Relaxed point defects in BiTa7O19 (P-6c2)

Each is one defect in a periodic cell, named by the atoms that it adds and removes. Nearby atoms may have rearranged, and its site needn't be the most stable one. Unless it was free, the lattice is the bulk crystal's, which may come from another functional.

One interstitial Au atom (AuBi6O114Ta42, charge +3), loosely relaxed in r2SCAN:
163
Lattice="9.3392 5.392 0 0 10.784 0 0 0 20.0554" pbc="T T T"
Ta 3.107 9.066 0.014
Au 3.615 2.779 0.851
O 1.79 3.671 1.066
O 5.302 4.93 1.102
O 2.472 7.507 1.115
O 4.726 9.259 1.115
O 2.104 10.389 1.134
O 5.449 12.829 1.056
O 7.849 14.523 1.143
O 8.827 7.462 1.168
O 8.434 10.211 1.157
O 6.231 10.758 2.594
O 3.134 5.384 2.678
O 0.034 10.705 2.711
O 3.791 2.964 2.879
O 4.727 7.232 3.047
O 1.549 1.829 3.134
Ta 5.164 5.344 3.083
O 0.802 5.697 3.072
O 7.03 5.876 3.067
Ta 8.513 7.149 3.149
Ta 2.201 7.176 3.135
O 0.626 8.277 3.095
O 7.041 8.581 3.082
Ta 5.069 9.159 3.134
O 3.965 11.2 3.115
O 7.655 12.519 3.104
Ta 1.915 3.847 3.241
Ta 8.168 10.527 3.154
Ta 2.053 10.743 3.17
Ta 5.507 12.518 3.233
Ta 8.212 14.476 3.169
O 6.178 3.586 3.268
O 3.048 8.982 3.273
O 9.338 8.945 3.426
O 2.195 4 5.041
O 4.839 5.134 4.96
O 8.703 6.916 5.018
O 2.468 6.952 4.99
O 5.17 9.435 5.001
O 1.689 10.53 5.006
O 7.896 10.561 5.019
O 8.254 14.792 5.016
O 5.538 12.356 5.056
O 0.01 3.578 6.632
O 3.116 8.963 6.673
O 6.213 14.34 6.696
Ta 5.12 5.239 6.867
O 0.786 5.824 6.945
O 6.995 5.835 6.943
Ta 2.251 7.171 6.894
O 4.692 7.173 6.921
Ta 8.469 7.176 6.904
O 0.774 8.507 6.936
O 6.998 8.504 6.945
Ta 5.106 9.115 6.905
Ta 1.982 10.603 6.908
Ta 8.228 10.627 6.922
Ta 8.209 14.489 6.927
O 1.554 1.769 6.958
O 3.85 3.079 6.997
Ta 1.974 3.705 6.978
O 3.869 11.219 6.963
Ta 5.313 12.57 6.993
O 7.826 12.558 6.981
O 3.124 5.371 7.333
O 6.222 10.769 7.354
O 9.328 16.148 7.361
O 1.63 3.831 8.91
O 5.188 4.851 8.874
O 2.533 7.445 8.877
O 8.77 7.452 8.882
O 4.728 9.229 8.884
O 2.072 10.246 8.892
O 8.319 10.233 8.885
O 5.609 12.825 8.925
O 7.836 14.612 8.895
Ta 6.223 3.604 10.032
Bi 3.132 5.395 10.034
Ta 3.109 8.971 10.021
Ta 9.328 8.977 10.046
Bi 0.022 10.782 10.026
Bi 6.209 10.766 10.066
O 0.581 2.048 11.168
O 4.594 3.857 11.17
O 1.025 4.859 11.172
O 7.239 4.88 11.158
O 3.692 7.444 11.167
O 1.501 9.245 11.171
O 7.707 9.226 11.167
O 4.152 10.249 11.16
O 6.797 12.853 11.175
O 3.102 5.387 12.713
O 9.329 5.39 12.7
O 6.223 10.783 12.691
Ta 0.871 1.793 13.15
O 2.338 3.128 13.122
Ta 4.226 3.719 13.139
Ta 7.327 5.244 13.124
O 5.448 5.867 13.104
O 1.532 7.185 13.108
Ta 3.971 7.19 13.149
O 7.748 7.183 13.116
O 5.446 8.523 13.115
Ta 7.337 9.11 13.145
Ta 4.222 10.631 13.145
O 2.346 11.257 13.107
O 8.566 11.26 13.113
O 4.646 12.578 13.104
O 8.557 13.915 13.095
Ta 1.104 5.242 13.152
Ta 1.109 9.115 13.152
Ta 7.092 12.585 13.151
O 6.213 3.598 13.368
O 3.106 8.986 13.386
O 9.331 8.983 13.373
O 0.614 1.569 15.038
O 7.621 5.132 15.032
O 3.729 6.943 15.042
O 1.026 9.447 15.042
O 7.272 9.469 15.036
O 4.58 10.554 15.029
O 4.158 4.03 15.063
O 1.421 5.166 15.057
O 6.861 12.404 15.063
O 3.103 9.008 16.701
O 0.002 3.596 16.771
Ta 0.872 1.792 16.892
O 6.2 3.62 16.892
Ta 4.205 3.729 16.898
Ta 1.112 5.254 16.911
Ta 7.346 5.271 16.87
Ta 3.986 7.214 16.885
O 7.748 7.203 16.934
Ta 1.108 9.127 16.906
Ta 7.346 9.133 16.879
Ta 4.229 10.649 16.878
O 4.668 12.584 16.934
Ta 7.09 12.593 16.924
O 2.328 3.154 16.97
O 5.441 5.871 16.993
O 1.535 7.196 17
O 5.444 8.549 16.954
O 8.563 11.246 16.988
O 2.359 11.284 16.95
O 8.552 13.927 16.973
O 9.325 5.401 17.374
O 6.229 10.788 17.438
O 3.119 5.408 17.461
O 0.638 2.02 18.931
O 7.236 4.987 18.931
O 3.687 7.541 18.902
O 7.708 9.178 18.924
O 1.514 9.326 18.907
O 4.157 10.33 18.924
O 1.022 4.924 18.97
O 6.857 12.862 18.968
O 4.401 3.583 19.078
Bi 3.036 5.652 19.925
Bi 6.197 10.735 19.922
Bi 0.111 0.084 20.038
Ta 6.389 3.702 20.002
Ta 9.301 8.987 20.01

One interstitial Au atom (AuBi6O114Ta42, charge +1), loosely relaxed in r2SCAN:
163
Lattice="9.3392 5.392 0 0 10.784 0 0 0 20.0554" pbc="T T T"
Ta 0.025 3.606 0.003
Au 3.635 12.042 0.738
O 2.19 10.505 1.036
O 1.661 3.813 1.148
O 5.181 4.907 1.141
O 2.5 7.469 1.13
O 8.774 7.46 1.13
O 4.747 9.194 1.119
O 8.334 10.256 1.119
O 5.48 12.943 1.12
O 7.791 14.607 1.141
O 9.335 5.398 2.632
O 6.213 10.805 2.609
O 3.096 5.38 2.704
O 0.667 5.982 3.047
O 1.539 1.748 3.121
Ta 2.039 3.657 3.149
Ta 5.123 5.333 3.129
O 7.044 5.84 3.086
Ta 2.175 7.166 3.121
O 4.767 7.218 3.079
Ta 8.507 7.227 3.135
O 0.775 8.621 3.051
O 7.033 8.577 3.072
Ta 5.094 9.181 3.143
Ta 8.192 10.64 3.126
O 7.706 12.61 3.08
Ta 8.158 14.58 3.132
O 3.848 3.003 3.153
Ta 1.948 10.55 3.218
Ta 5.406 12.569 3.214
O 0.037 3.629 3.324
O 6.178 3.624 3.339
O 3.103 8.938 3.273
O 3.916 11.125 3.282
O 2.065 4.075 5.005
O 4.797 5.174 5.005
O 2.45 6.99 4.993
O 8.704 6.972 5.009
O 5.206 9.398 5.026
O 1.65 10.527 5.048
O 7.914 10.564 5.006
O 8.294 14.825 5.013
O 5.63 12.35 5.053
O 3.121 9.001 6.686
O 9.333 8.986 6.679
O 6.235 14.37 6.688
O 1.568 1.807 6.937
O 3.879 3.141 6.941
Ta 1.979 3.765 6.885
Ta 5.115 5.24 6.887
O 0.791 5.837 6.939
O 7.001 5.849 6.936
Ta 2.256 7.204 6.891
Ta 8.475 7.186 6.898
Ta 5.121 9.111 6.913
Ta 2.014 10.663 6.949
Ta 8.229 10.653 6.898
Ta 5.348 12.596 6.94
Ta 8.228 14.52 6.905
O 4.678 7.183 6.952
O 0.77 8.503 6.963
O 6.993 8.495 6.971
O 3.876 11.276 6.961
O 7.824 12.58 6.97
O 3.116 5.397 7.347
O 6.228 10.781 7.349
O 0.005 10.781 7.364
O 1.631 3.85 8.884
O 5.194 4.863 8.884
O 2.531 7.461 8.884
O 8.765 7.45 8.889
O 4.738 9.243 8.894
O 2.09 10.274 8.901
O 8.319 10.258 8.885
O 5.636 12.845 8.901
O 7.842 14.638 8.887
Bi 0.003 0.008 10.045
Ta 0.012 3.595 10.017
Ta 6.235 3.599 10.032
Bi 3.125 5.375 10.014
Ta 3.121 8.972 10.033
Bi 6.241 10.774 10.05
O 0.594 2.058 11.161
O 4.608 3.854 11.161
O 1.042 4.858 11.164
O 7.265 4.878 11.16
O 3.714 7.45 11.159
O 1.508 9.241 11.167
O 7.728 9.239 11.159
O 4.16 10.255 11.163
O 6.819 12.853 11.167
O 3.122 5.39 12.696
O 0.012 10.78 12.687
O 6.239 10.785 12.685
Ta 0.88 1.796 13.149
O 2.352 3.124 13.102
Ta 7.355 5.241 13.148
O 5.478 5.869 13.098
O 1.542 7.188 13.095
Ta 4.003 7.187 13.141
O 7.784 7.186 13.107
O 5.472 8.521 13.101
Ta 7.362 9.12 13.146
Ta 4.239 10.633 13.145
O 2.358 11.251 13.105
O 8.583 11.256 13.097
O 4.663 12.577 13.104
O 8.573 13.918 13.102
Ta 4.239 3.724 13.152
Ta 1.127 5.246 13.151
Ta 1.131 9.117 13.16
Ta 7.106 12.582 13.16
O 0.014 3.593 13.366
O 3.126 8.982 13.375
O 6.233 14.381 13.365
O 0.653 1.558 15.036
O 4.162 4.042 15.035
O 7.686 5.15 15.029
O 1.432 5.163 15.039
O 3.75 6.935 15.018
O 1.045 9.432 15.044
O 7.298 9.459 15.029
O 4.591 10.539 15.021
O 6.881 12.365 15.048
O 0.024 3.6 16.723
O 6.222 3.594 16.726
O 3.139 8.959 16.676
Ta 0.871 1.79 16.906
Ta 4.224 3.706 16.907
Ta 7.375 5.221 16.896
Ta 1.122 5.27 16.911
O 5.502 5.876 16.938
Ta 4.024 7.164 16.875
O 7.823 7.177 16.948
O 5.492 8.5 16.919
Ta 1.155 9.135 16.924
Ta 7.368 9.104 16.891
Ta 4.25 10.615 16.885
Ta 7.107 12.591 16.927
O 2.362 3.082 16.969
O 1.531 7.2 16.989
O 2.351 11.206 16.975
O 8.592 11.28 16.989
O 4.665 12.559 16.982
O 8.561 13.956 16.984
O 3.121 5.387 17.342
O 0.02 10.78 17.414
O 6.255 10.775 17.384
O 4.23 10.113 18.83
O 0.619 2.039 18.933
O 4.579 3.893 18.903
O 1.059 4.843 18.908
O 7.236 4.93 18.915
O 3.746 7.413 18.899
O 1.537 9.233 18.936
O 7.729 9.215 18.909
O 6.803 12.87 18.932
Bi 0.044 0.069 20.03
Ta 6.252 3.662 20.018
Bi 3.135 5.342 20.043
Ta 3.165 8.891 20.007
Bi 6.274 10.702 19.962

One interstitial Au atom (AuBi6O114Ta42, charge +2, atomic moments summing to 0.9 μB), loosely relaxed in r2SCAN:
163
Lattice="9.3392 5.392 0 0 10.784 0 0 0 20.0554" pbc="T T T"
Ta 0.053 3.59 0.009
Au 3.651 11.898 0.881
O 2.161 10.488 1.042
O 1.707 3.786 1.14
O 2.492 7.488 1.142
O 8.78 7.453 1.123
O 4.75 9.182 1.11
O 8.36 10.255 1.113
O 5.442 12.894 1.108
O 5.17 4.871 1.155
O 7.762 14.575 1.153
O 9.316 5.39 2.618
O 6.238 10.801 2.629
O 3.09 5.383 2.718
O 0.65 6.029 3.048
O 1.513 1.726 3.111
O 3.87 2.979 3.149
Ta 5.124 5.341 3.129
O 7.047 5.84 3.081
Ta 2.176 7.172 3.13
O 4.779 7.22 3.065
Ta 8.527 7.231 3.136
O 0.778 8.644 3.069
O 7.051 8.573 3.076
Ta 5.117 9.154 3.111
Ta 8.214 10.628 3.133
O 3.905 11.176 3.056
O 7.68 12.62 3.096
Ta 8.149 14.597 3.142
Ta 2.083 3.626 3.159
Ta 1.885 10.513 3.219
Ta 5.493 12.587 3.243
O 0.064 3.635 3.305
O 3.109 8.958 3.284
O 6.179 3.635 3.368
O 2.075 4.06 5.001
O 4.79 5.184 4.999
O 2.451 6.995 4.995
O 8.708 6.973 5.006
O 5.162 9.457 4.99
O 1.687 10.558 5.048
O 7.92 10.569 5.002
O 8.301 14.839 5.013
O 5.57 12.307 5.06
O 3.109 9.013 6.682
O 9.325 8.991 6.673
O 6.227 14.37 6.657
O 1.567 1.818 6.947
Ta 1.968 3.773 6.892
Ta 5.108 5.248 6.886
O 0.787 5.842 6.937
O 6.994 5.851 6.937
Ta 2.251 7.213 6.897
O 4.667 7.194 6.93
Ta 8.463 7.194 6.9
O 6.977 8.5 6.935
Ta 5.108 9.126 6.891
Ta 8.224 10.66 6.903
Ta 8.222 14.525 6.914
O 3.875 3.153 6.952
O 0.76 8.508 6.962
Ta 2.011 10.677 6.973
O 3.87 11.288 6.982
Ta 5.337 12.61 6.976
O 7.812 12.585 6.964
O 3.111 5.405 7.348
O 6.222 10.785 7.344
O 0 0.005 7.358
O 1.626 3.856 8.884
O 5.193 4.861 8.879
O 2.529 7.468 8.882
O 8.755 7.459 8.884
O 4.731 9.248 8.875
O 2.087 10.285 8.91
O 8.314 10.258 8.881
O 5.628 12.848 8.911
O 7.832 14.639 8.883
Ta 0.009 3.598 10.017
Ta 6.234 3.61 10.04
Bi 3.123 5.377 10.015
Ta 3.126 8.975 10.032
Bi 0.003 0.015 10.057
Bi 6.237 10.768 10.055
O 0.59 2.059 11.159
O 4.606 3.86 11.163
O 1.041 4.857 11.166
O 7.262 4.884 11.16
O 3.72 7.452 11.156
O 1.511 9.243 11.166
O 7.725 9.244 11.16
O 4.167 10.251 11.164
O 6.818 12.856 11.167
O 3.124 5.392 12.698
O 0.012 10.782 12.684
O 6.239 10.787 12.689
Ta 0.883 1.799 13.144
O 2.353 3.125 13.104
Ta 7.355 5.245 13.148
O 5.481 5.874 13.101
O 1.544 7.19 13.093
Ta 4.006 7.191 13.132
O 7.785 7.188 13.109
O 5.474 8.524 13.101
Ta 7.364 9.122 13.143
Ta 4.24 10.635 13.148
O 2.36 11.253 13.102
O 8.584 11.259 13.1
O 4.664 12.578 13.106
O 8.575 13.921 13.102
Ta 4.239 3.724 13.151
Ta 1.128 5.248 13.15
Ta 1.133 9.117 13.154
Ta 7.109 12.586 13.153
O 0.015 3.594 13.372
O 6.234 3.599 13.367
O 3.129 8.984 13.372
O 0.647 1.547 15.031
O 4.165 4.045 15.037
O 7.686 5.144 15.032
O 1.441 5.164 15.04
O 3.755 6.949 15.018
O 1.053 9.427 15.046
O 7.291 9.461 15.031
O 4.582 10.542 15.03
O 6.882 12.366 15.049
O 0.031 3.596 16.718
O 3.144 8.963 16.717
O 6.219 3.591 16.75
Ta 0.874 1.784 16.892
Ta 4.221 3.702 16.9
Ta 7.372 5.219 16.89
Ta 1.128 5.269 16.907
O 5.507 5.881 16.937
Ta 4.028 7.162 16.866
O 7.821 7.176 16.947
O 5.486 8.52 16.947
Ta 1.154 9.133 16.92
Ta 7.377 9.101 16.882
Ta 4.254 10.616 16.893
Ta 7.112 12.587 16.916
O 2.365 3.076 16.961
O 1.538 7.199 16.986
O 2.346 11.203 16.962
O 8.595 11.273 16.99
O 4.67 12.555 16.973
O 8.56 13.952 16.982
O 3.129 5.387 17.354
O 0.014 10.776 17.43
O 6.261 10.771 17.41
O 0.635 2.023 18.932
O 4.55 3.846 18.925
O 1.077 4.825 18.907
O 7.219 4.92 18.923
O 3.778 7.426 18.9
O 1.528 9.22 18.943
O 7.761 9.207 18.905
O 4.176 10.251 18.9
O 6.82 12.849 18.945
Bi 6.363 10.686 19.917
Bi 0.007 0.063 19.978
Ta 6.247 3.64 20.015
Bi 3.137 5.31 20.042
Ta 3.164 8.857 19.989

One interstitial Mg atom (Bi14MgO266Ta98, charge +2), relaxed in r2SCAN:
379
Lattice="-12.4523 -10.784 0 -15.5653 5.392 0 0 0 -20.0554" pbc="T T T"
Ta -15.565 -1.797 -20.053
Ta -18.679 -7.189 -20.049
Ta -9.337 -1.798 -20.05
Ta -3.111 -1.794 -20.05
O -13.035 -8.72 -18.913
O -10.822 -6.98 -18.941
O -23.284 -6.932 -18.915
O -17.074 -6.917 -18.904
O -25.897 -5.883 -18.941
O -19.719 -5.93 -18.907
O -13.48 -5.922 -18.911
O -7.261 -5.917 -18.913
O -22.428 -3.31 -18.941
O -16.151 -3.331 -18.91
O -9.907 -3.329 -18.906
O -20.181 -1.54 -18.91
O -13.943 -1.538 -18.91
O -7.727 -1.53 -18.909
O -16.601 -0.521 -18.911
O -10.376 -0.543 -18.905
O -4.149 -0.533 -18.909
O -19.24 2.071 -18.904
O -13.033 2.072 -18.911
O -6.8 2.066 -18.909
O -17.065 3.87 -18.906
O -12.452 -10.77 -17.378
O -21.798 -5.4 -17.38
O -15.584 -5.384 -17.368
O -9.326 -5.394 -17.377
O -18.661 0.015 -17.368
O -12.446 -0.019 -17.369
O -6.224 0.001 -17.381
O -17.1 -8.985 -16.971
O -21.022 -7.663 -16.975
O -14.798 -7.643 -16.977
Ta -10.504 -6.991 -16.992
Ta -26.045 -5.598 -16.992
O -11.644 -4.999 -16.957
O -17.945 -4.905 -16.974
Ta -22.594 -3.582 -16.992
O -20.299 -3.589 -16.955
O -13.955 -3.612 -16.974
O -7.751 -3.59 -16.976
O -17.942 -2.282 -16.975
O -11.682 -2.303 -16.973
O -5.454 -2.261 -16.973
O -21.01 0.464 -16.979
O -14.794 0.504 -16.977
O -8.569 0.466 -16.974
O -2.349 0.473 -16.975
O -17.063 1.82 -16.972
O -10.881 1.79 -16.976
O -14.748 3.201 -16.956
Ta -13.332 -8.984 -16.922
O -10.846 -8.987 -16.916
Ta -22.906 -7.053 -16.923
Ta -16.694 -7.051 -16.918
Ta -13.592 -5.551 -16.924
Ta -19.807 -5.547 -16.922
Ta -7.34 -5.527 -16.922
O -24.144 -4.901 -16.923
Ta -16.468 -3.585 -16.921
Ta -10.197 -3.595 -16.922
O -24.15 -2.285 -16.909
Ta -13.565 -1.682 -16.921
Ta -19.803 -1.627 -16.924
Ta -7.347 -1.649 -16.92
Ta -16.663 -0.12 -16.921
Ta -10.449 -0.148 -16.919
Ta -4.235 -0.146 -16.92
Ta -19.55 1.81 -16.918
Ta -13.299 1.79 -16.923
Ta -7.093 1.797 -16.919
Ta -16.69 3.754 -16.922
O -18.683 -7.188 -16.688
O -12.461 -7.195 -16.716
O -21.792 -1.784 -16.714
O -15.565 -1.796 -16.726
O -9.335 -1.801 -16.689
O -3.107 -1.791 -16.689
O -12.439 3.591 -16.713
O -13.098 -9.207 -15.042
O -10.332 -7 -15.042
O -22.828 -6.737 -15.043
O -16.605 -6.715 -15.042
O -20.143 -5.618 -15.042
O -13.888 -5.638 -15.042
O -7.648 -5.613 -15.041
O -26.118 -5.441 -15.042
O -9.966 -3.851 -15.042
O -16.211 -3.809 -15.042
O -22.691 -3.733 -15.042
Mg -24.901 -3.582 -15.041
O -19.729 -1.324 -15.042
O -13.498 -1.347 -15.042
O -7.256 -1.328 -15.042
O -16.984 -0.23 -15.042
O -10.781 -0.24 -15.042
O -4.557 -0.228 -15.042
O -19.304 1.567 -15.042
O -13.075 1.573 -15.042
O -6.861 1.56 -15.042
O -16.581 4.082 -15.042
O -18.681 -7.188 -13.396
O -12.459 -7.195 -13.368
O -21.792 -1.783 -13.37
O -15.564 -1.796 -13.358
O -9.334 -1.801 -13.395
O -3.107 -1.79 -13.396
O -12.439 3.589 -13.372
Ta -13.331 -8.985 -13.161
O -10.845 -8.989 -13.168
Ta -16.692 -7.051 -13.166
Ta -22.908 -7.05 -13.162
Ta -13.591 -5.552 -13.16
Ta -19.806 -5.547 -13.163
Ta -7.337 -5.523 -13.161
O -24.141 -4.907 -13.16
Ta -16.466 -3.585 -13.163
Ta -10.196 -3.595 -13.162
O -24.152 -2.292 -13.175
Ta -13.564 -1.683 -13.163
Ta -19.803 -1.627 -13.161
Ta -7.346 -1.646 -13.164
Ta -16.662 -0.12 -13.163
Ta -10.448 -0.146 -13.166
Ta -4.234 -0.145 -13.164
Ta -19.548 1.812 -13.166
Ta -13.298 1.789 -13.16
Ta -7.094 1.799 -13.164
Ta -16.689 3.754 -13.162
O -17.097 -8.984 -13.112
O -21.022 -7.661 -13.11
O -14.796 -7.641 -13.106
Ta -10.502 -6.992 -13.091
Ta -26.045 -5.6 -13.092
O -11.644 -4.999 -13.125
O -17.944 -4.904 -13.11
Ta -22.593 -3.582 -13.092
O -20.298 -3.589 -13.13
O -13.955 -3.613 -13.11
O -7.749 -3.588 -13.108
O -17.941 -2.281 -13.108
O -11.681 -2.304 -13.11
O -5.453 -2.259 -13.111
O -21.009 0.467 -13.105
O -14.795 0.506 -13.107
O -8.568 0.467 -13.11
O -2.348 0.473 -13.109
O -17.064 1.821 -13.112
O -10.88 1.791 -13.109
O -14.748 3.201 -13.128
O -12.451 -10.771 -12.705
O -21.797 -5.399 -12.704
O -15.583 -5.384 -12.715
O -9.324 -5.395 -12.709
O -18.66 0.016 -12.717
O -12.446 -0.02 -12.715
O -6.223 0.003 -12.703
O -13.032 -8.72 -11.17
O -23.283 -6.931 -11.17
O -17.072 -6.917 -11.179
O -19.717 -5.929 -11.177
O -13.479 -5.922 -11.172
O -7.26 -5.916 -11.171
O -16.149 -3.331 -11.173
O -9.904 -3.329 -11.178
O -20.18 -1.539 -11.174
O -13.943 -1.537 -11.174
O -7.726 -1.529 -11.175
O -16.599 -0.52 -11.173
O -10.375 -0.543 -11.179
O -4.147 -0.531 -11.174
O -19.239 2.072 -11.18
O -13.03 2.072 -11.174
O -6.798 2.067 -11.175
O -17.065 3.87 -11.178
O -10.821 -6.979 -11.143
O -25.895 -5.883 -11.142
O -22.424 -3.31 -11.143
Bi -12.466 -10.773 -9.97
Ta -18.678 -7.188 -10.034
Ta -12.473 -7.192 -10.015
Bi -21.789 -5.412 -9.969
Bi -15.583 -5.379 -10.015
Bi -9.318 -5.38 -9.969
Ta -21.781 -1.774 -10.016
Ta -15.564 -1.796 -10.03
Ta -9.336 -1.797 -10.035
Ta -3.11 -1.794 -10.034
Bi -18.655 0.013 -10.015
Bi -12.45 -0.022 -10.015
Bi -6.223 0.002 -10.016
Ta -12.434 3.577 -10.016
O -18.099 -8.717 -8.889
O -11.888 -8.728 -8.878
O -20.305 -6.923 -8.891
O -14.079 -6.936 -8.885
O -23.85 -5.933 -8.878
O -17.641 -5.912 -8.894
O -11.426 -5.922 -8.888
O -21.205 -3.318 -8.889
O -14.993 -3.329 -8.89
O -8.752 -3.339 -8.891
O -23.403 -1.512 -8.877
O -17.176 -1.523 -8.89
O -10.96 -1.537 -8.894
O -4.722 -1.53 -8.889
O -20.757 -0.512 -8.885
O -14.522 -0.537 -8.89
O -8.302 -0.533 -8.889
O -2.067 -0.519 -8.89
O -18.088 2.061 -8.894
O -11.854 2.057 -8.885
O -14.059 3.851 -8.888
O -21.788 -5.388 -7.367
O -15.568 -5.391 -7.36
O -9.341 -5.391 -7.367
O -18.675 0.004 -7.36
O -12.449 -0.003 -7.359
O -6.224 0.001 -7.362
O -15.561 5.39 -7.366
O -19.443 -4.917 -6.952
O -17.143 -3.589 -6.951
O -10.924 -3.596 -6.95
O -13.222 -2.267 -6.95
O -16.328 0.466 -6.951
O -14.034 -8.988 -6.938
Ta -11.575 -8.982 -6.888
O -16.333 -7.66 -6.946
O -10.107 -7.659 -6.947
Ta -20.668 -7.051 -6.89
Ta -14.447 -7.049 -6.889
Ta -8.215 -7.049 -6.888
Ta -23.786 -5.534 -6.888
Ta -17.562 -5.53 -6.894
Ta -11.341 -5.535 -6.893
O -25.666 -4.924 -6.948
O -13.224 -4.927 -6.948
O -6.991 -4.919 -6.938
O -23.37 -3.59 -6.947
Ta -20.912 -3.585 -6.893
Ta -14.694 -3.592 -6.893
Ta -8.46 -3.59 -6.889
O -4.693 -3.59 -6.947
O -19.444 -2.259 -6.948
O -6.994 -2.261 -6.945
Ta -17.552 -1.651 -6.892
Ta -11.33 -1.66 -6.894
Ta -5.099 -1.653 -6.894
Ta -20.671 -0.137 -6.89
Ta -14.443 -0.147 -6.893
Ta -8.219 -0.146 -6.894
Ta -1.996 -0.14 -6.889
O -10.101 0.468 -6.947
O -3.881 0.464 -6.946
Ta -17.797 1.802 -6.894
O -14.025 1.795 -6.947
Ta -11.572 1.796 -6.89
O -7.799 1.798 -6.946
Ta -5.353 1.802 -6.894
O -16.326 3.122 -6.95
O -10.101 3.124 -6.938
Ta -14.437 3.73 -6.892
O -18.678 -7.186 -6.687
O -12.455 -7.192 -6.675
O -21.79 -1.792 -6.675
O -15.564 -1.797 -6.679
O -9.34 -1.8 -6.687
O -3.108 -1.797 -6.687
O -12.446 3.592 -6.675
O -11.82 -9.227 -5.014
O -20.747 -6.715 -5.014
O -14.531 -6.718 -5.014
O -8.305 -6.714 -5.014
O -23.454 -5.625 -5.014
O -17.248 -5.62 -5.014
O -11.019 -5.624 -5.014
O -21.15 -3.821 -5.014
O -14.931 -3.824 -5.014
O -8.712 -3.826 -5.014
O -17.636 -1.33 -5.014
O -11.411 -1.341 -5.014
O -5.179 -1.332 -5.014
O -20.346 -0.229 -5.014
O -14.127 -0.236 -5.014
O -7.904 -0.238 -5.014
O -1.669 -0.241 -5.014
O -18.033 1.572 -5.014
O -11.816 1.558 -5.014
O -5.591 1.573 -5.014
O -14.522 4.056 -5.014
O -12.456 -7.192 -3.353
O -21.791 -1.792 -3.353
O -12.447 3.592 -3.353
O -18.679 -7.186 -3.342
O -15.565 -1.797 -3.349
O -9.34 -1.8 -3.342
O -3.109 -1.798 -3.342
O -14.035 -8.988 -3.091
Ta -11.576 -8.982 -3.14
O -16.334 -7.661 -3.082
O -10.108 -7.66 -3.082
Ta -20.669 -7.051 -3.139
Ta -14.448 -7.049 -3.139
Ta -8.216 -7.049 -3.14
Ta -23.787 -5.534 -3.14
Ta -17.563 -5.53 -3.134
Ta -11.341 -5.535 -3.136
O -25.668 -4.925 -3.08
O -19.444 -4.918 -3.077
O -13.225 -4.927 -3.08
O -6.992 -4.919 -3.09
O -23.37 -3.591 -3.082
Ta -20.913 -3.585 -3.136
O -17.144 -3.589 -3.078
Ta -14.695 -3.592 -3.136
O -10.925 -3.596 -3.078
Ta -8.461 -3.59 -3.139
O -4.693 -3.59 -3.082
O -19.445 -2.259 -3.081
O -13.223 -2.267 -3.078
O -6.995 -2.261 -3.083
Ta -17.553 -1.651 -3.136
Ta -11.331 -1.661 -3.135
Ta -5.1 -1.653 -3.135
Ta -20.671 -0.137 -3.139
Ta -14.444 -0.147 -3.136
Ta -8.22 -0.147 -3.135
Ta -1.997 -0.14 -3.139
O -16.329 0.465 -3.077
O -10.102 0.468 -3.081
O -3.882 0.464 -3.082
Ta -17.798 1.801 -3.135
O -14.026 1.795 -3.081
Ta -11.573 1.796 -3.139
O -7.8 1.798 -3.084
Ta -5.354 1.801 -3.135
O -16.327 3.122 -3.079
O -10.102 3.124 -3.091
Ta -14.438 3.73 -3.136
O -21.789 -5.389 -2.661
O -15.569 -5.391 -2.669
O -9.342 -5.391 -2.662
O -18.676 0.004 -2.669
O -12.45 -0.003 -2.669
O -6.225 0 -2.667
O -15.562 5.389 -2.662
O -11.89 -8.728 -1.151
O -23.851 -5.934 -1.151
O -23.405 -1.514 -1.151
O -18.101 -8.717 -1.14
O -20.307 -6.925 -1.137
O -14.08 -6.936 -1.143
O -17.642 -5.913 -1.135
O -11.426 -5.922 -1.14
O -21.206 -3.318 -1.14
O -14.996 -3.329 -1.138
O -8.754 -3.339 -1.138
O -17.178 -1.524 -1.138
O -10.961 -1.538 -1.135
O -4.724 -1.532 -1.139
O -20.759 -0.512 -1.143
O -14.523 -0.537 -1.138
O -8.303 -0.534 -1.14
O -2.068 -0.52 -1.138
O -18.09 2.06 -1.135
O -11.856 2.057 -1.144
O -14.061 3.849 -1.14
Bi -12.468 -10.774 -0.059
Bi -21.791 -5.413 -0.06
Bi -9.321 -5.381 -0.059
Ta -12.475 -7.193 -0.013
Bi -15.585 -5.38 -0.014
Ta -21.783 -1.775 -0.013
Bi -18.657 0.013 -0.014
Bi -12.451 -0.022 -0.013
Bi -6.225 0.001 -0.013
Ta -12.436 3.577 -0.013
